Relaxed surfaces of Sc3HoSe (Pbcm)

Miller indices refer to the conventional cell with roughly a = 31.9 Å, b = 5.6 Å, c = 5.5 Å. A slab's termination, or an adsorbate's site, needn't be the most stable one. Unless it was free, the lattice is the bulk crystal's, which may come from another functional.

A (100) slab (8 Ho, 24 Sc and 8 Se atoms, net moment 10.9 μB), relaxed in r2SCAN with the first 26 atoms held:
40
Lattice="5.5198 0 0 0 5.636 0 0 0 44.7964" pbc="T T F"
Ho 1.38 2.826 14.014
Ho 4.14 5.628 14.014
Se 1.38 0.006 14.582
Se 4.14 2.812 14.582
Se 1.38 2.838 17.01
Se 4.14 5.616 17.01
Ho 1.38 0.051 17.586
Ho 4.14 2.767 17.586
Sc 1.38 3.16 19.773
Sc 4.14 5.294 19.773
Sc 1.38 0.399 21.262
Sc 4.14 2.419 21.262
Sc 1.38 3.258 22.976
Sc 4.14 5.196 22.976
Sc 1.38 0.458 24.614
Sc 4.14 2.36 24.614
Sc 1.38 3.274 26.242
Sc 4.14 5.18 26.242
Sc 1.38 0.456 27.894
Sc 4.14 2.362 27.894
Sc 1.38 3.276 29.522
Sc 4.14 5.179 29.522
Sc 1.38 0.44 31.16
Sc 4.14 2.378 31.16
Sc 1.38 3.217 32.874
Sc 4.14 5.237 32.874
Se 1.38 2.839 7.6
Se 4.14 5.615 7.6
Ho 1.38 0.039 8.327
Ho 4.14 2.779 8.327
Sc 1.38 2.971 10.423
Sc 4.14 5.483 10.423
Sc 1.38 0.154 11.805
Sc 4.14 2.664 11.805
Sc 1.38 0.344 34.372
Sc 4.14 2.474 34.372
Ho 1.38 2.886 36.458
Ho 4.14 5.568 36.458
Se 1.38 0.03 37.195
Se 4.14 2.788 37.195
